Relaxed structures: BaTiO3/SrHf0.75Ti0.25O3 on KTaO3(001)

Each layer is strained to the substrate's lattice, and an alloy is one ordered cell. In a superlattice, the layers' middles were held while the interfaces relaxed.

A superlattice of the two layers (Ba11Hf10O72Sr13Ti14), relaxed in r2SCAN:
120
Lattice="5.643 0 0 0 5.643 0 0.0452 -0.0786 48.6524" pbc="T T T"
O 0.013 0.003 1.986
Ba 2.822 0.016 1.993
O 2.804 2.791 2.019
Ba 5.641 2.843 1.994
Ti 5.645 0.104 3.974
O 1.394 1.356 3.998
O 4.254 1.362 3.988
Ti 2.818 2.922 4.003
O 1.425 4.178 3.989
O 4.208 4.183 3.98
Ba 2.822 0.017 6.006
O 2.822 2.81 5.999
Ba 5.642 2.839 6.006
O 5.641 5.629 6.002
Ti 5.643 0 7.994
O 1.411 1.411 7.994
O 4.232 1.411 7.994
Ti 2.821 2.821 7.994
O 1.411 4.232 7.994
O 4.232 4.232 7.994
Ba 2.822 0 9.992
O 5.643 0 9.992
O 2.821 2.822 9.992
Ba 5.643 2.821 9.992
Ti 5.643 0 11.991
O 1.411 1.411 11.991
O 4.232 1.411 11.991
Ti 2.821 2.821 11.991
O 1.411 4.232 11.991
O 4.232 4.232 11.991
Ba 2.821 0 13.989
O 5.643 0 13.989
O 2.822 2.821 13.989
Ba 5.643 2.822 13.989
O 1.426 1.465 15.988
O 4.216 1.463 15.99
Ti 2.82 2.728 15.993
O 1.393 4.286 15.987
O 4.252 4.285 15.989
Ti 5.643 5.55 15.983
Ba 2.821 0.003 17.978
O 5.647 0.001 17.984
O 2.817 2.824 17.979
Ba 5.644 2.824 17.979
Ti 5.642 0.096 19.976
O 1.415 1.34 20.006
O 4.25 1.367 19.985
Ti 2.825 2.924 19.997
O 1.429 4.187 20.001
O 4.191 4.211 19.988
Sr 2.823 0.047 21.878
O 5.615 -0.027 21.933
O 2.843 2.783 21.944
Ba 5.646 2.842 21.933
Hf 5.651 -0.004 24.037
O 3.913 1.08 24.027
O 1.747 4.551 23.976
O 1.103 1.717 24.098
Hf 2.823 2.815 24.084
O 4.538 3.924 24.207
O 0.101 0.026 26.103
Sr 2.815 0.005 26.125
O 2.756 2.752 26.17
Sr 5.66 2.804 26.184
O 4.002 4.375 28.036
Hf 5.651 -0.016 28.144
O 4.398 1.625 28.136
Ti 2.833 2.816 28.157
O 1.264 3.978 28.172
O 1.646 1.243 28.259
Sr 2.843 -0.029 30.142
Sr 5.633 2.82 30.132
O 2.95 2.885 30.138
O 5.543 5.502 30.186
O 1.098 1.713 32.083
Hf 5.66 -0.03 32.24
O 3.911 1.044 32.245
Hf 2.839 2.791 32.24
O 1.767 4.539 32.236
O 4.58 3.869 32.398
Sr 2.831 -0.022 34.338
O 0.146 0.092 34.3
O 2.723 2.675 34.35
Sr 0.041 2.765 34.359
O 4.038 4.331 36.189
Hf 5.667 -0.042 36.343
O 4.402 1.592 36.337
Ti 2.846 2.779 36.343
O 1.29 3.967 36.349
O 1.654 1.228 36.498
Sr 5.65 2.793 38.327
O 2.969 2.883 38.336
Sr 2.861 5.58 38.348
O 5.546 5.467 38.386
O 1.113 1.686 40.301
Hf 2.855 2.768 40.438
O 1.782 4.514 40.442
Hf 5.673 -0.058 40.45
O 3.923 1.018 40.451
O 4.599 3.838 40.589
Sr 2.846 -0.053 42.55
O 0.134 0.047 42.513
Sr 0.055 2.737 42.565
O 2.757 2.674 42.552
O 4.029 4.33 44.442
O 4.439 1.589 44.547
Ti 2.858 2.745 44.525
Hf 5.683 -0.072 44.564
O 1.276 3.916 44.555
O 1.699 1.17 44.658
O 2.924 2.827 46.501
Sr 5.685 2.743 46.578
Sr 2.874 5.548 46.582
O 5.612 5.512 46.616
O 4.257 1.239 48.536
O 1.356 1.352 48.477
O 1.472 4.257 48.535
Hf 2.864 2.747 48.555
O 4.373 4.137 48.596
Ti 5.679 5.562 48.565
